Relaxed surfaces of KBiO3 (Pm-3m)

Miller indices refer to the conventional cell with roughly a = 4.2 Å. A slab's termination, or an adsorbate's site, needn't be the most stable one. Unless it was free, the lattice is the bulk crystal's, which may come from another functional.

A (100) slab (4 Bi, 4 K and 12 O atoms), relaxed in r2SCAN with the first 10 atoms held:
20
Lattice="4.1956 0 0 0 4.1956 0 0 0 30.2447" pbc="T T F"
Bi 0 0 11.976
O 2.098 0 11.976
O 0 2.098 11.976
O 0 0 14.073
K 2.098 2.098 14.073
Bi 0 0 16.171
O 2.098 0 16.171
O 0 2.098 16.171
O 0 0 18.269
K 2.098 2.098 18.269
O 2.098 0 7.663
O 0 2.098 7.663
Bi 0 0 7.818
O 0 0 9.872
K 2.098 2.098 9.877
O 2.098 0 20.308
O 0 2.098 20.308
Bi 0 0 20.372
O 0 0 22.39
K 2.098 2.098 22.393

A (310) slab (8 Bi, 8 K and 24 O atoms), relaxed in r2SCAN with the first 12 atoms held:
40
Lattice="4.1956 0 0 0 13.2678 0 0 0 26.1742" pbc="T T F"
O 0 1.99 11.76
O 0 8.624 11.76
K 2.098 0 12.424
Bi 0 6.634 12.424
O 2.098 6.634 12.424
O 0 4.644 13.087
O 0 11.278 13.087
Bi 0 2.654 13.751
O 2.098 2.654 13.751
K 2.098 9.287 13.751
O 0 0.663 14.414
O 0 7.297 14.414
O 0 0.476 7.95
O 2.098 5.593 8.11
K 2.098 11.992 8.414
Bi 0 5.238 8.513
O 0 10.024 9.162
O 0 3.417 9.351
Bi 0 1.334 9.744
K 2.098 8.134 9.795
O 2.098 1.365 9.96
O 0 6.198 10.324
O 0 12.656 10.58
Bi 0 10.635 11.076
K 2.098 3.915 11.19
O 2.098 10.611 11.192
K 2.098 5.252 15.027
O 2.098 11.761 15.031
Bi 0 11.961 15.076
O 0 3.487 15.655
O 0 9.943 16.053
Bi 0 7.897 16.361
O 2.098 8.133 16.662
K 2.098 1.214 16.821
O 0 12.535 17.006
O 0 6.042 17.296
K 2.098 10.851 17.622
Bi 0 3.997 17.651
O 2.098 4.163 17.696
O 0 2.221 18.482

A (210) slab (6 Bi, 6 K and 18 O atoms), relaxed in r2SCAN with the first 10 atoms held:
30
Lattice="4.1956 0 0 0 9.3817 0 0 0 25.8799" pbc="T T F"
K 2.098 0.938 11.533
O 0 5.629 11.533
Bi 0 3.753 12.471
O 2.098 3.753 12.471
O 0 8.444 12.471
O 0 1.876 13.409
K 2.098 6.567 13.409
Bi 0 0 14.347
O 2.098 0 14.347
O 0 4.691 14.347
O 0 3.655 7.796
K 2.098 8.254 7.906
O 2.098 1.616 8.502
Bi 0 1.966 8.78
O 0 6.689 8.777
K 2.098 4.844 9.271
O 0 9.375 9.303
Bi 0 7.505 10.612
O 2.098 7.68 10.605
O 0 2.65 10.708
K 2.098 2.849 15.178
O 0 7.487 15.16
O 2.098 5.581 16.015
Bi 0 5.612 16.236
O 0 0.711 16.367
O 0 3.605 16.906
K 2.098 8.261 17.196
O 0 6.667 17.916
Bi 0 1.933 18.016
O 2.098 1.656 18.456

A (110) slab (5 Bi, 5 K and 15 O atoms), relaxed in r2SCAN with the first 13 atoms held:
25
Lattice="4.1956 0 0 0 5.9335 0 0 0 30.3938" pbc="T T F"
Bi 0 0 12.23
O 2.098 0 12.23
K 2.098 2.967 12.23
O 0 1.483 13.714
O 0 4.45 13.714
K 2.098 0 15.197
Bi 0 2.967 15.197
O 2.098 2.967 15.197
O 0 1.483 16.68
O 0 4.45 16.68
Bi 0 0 18.164
O 2.098 0 18.164
K 2.098 2.967 18.164
O 0 4.325 7.928
K 2.098 5.784 8.963
O 2.098 2.626 9.278
Bi 0 2.992 9.362
O 0 1.188 10.408
O 0 4.239 10.977
O 0 4.239 19.416
O 0 1.188 19.986
Bi 0 2.992 21.032
O 2.098 2.626 21.115
K 2.098 5.784 21.431
O 0 4.325 22.466
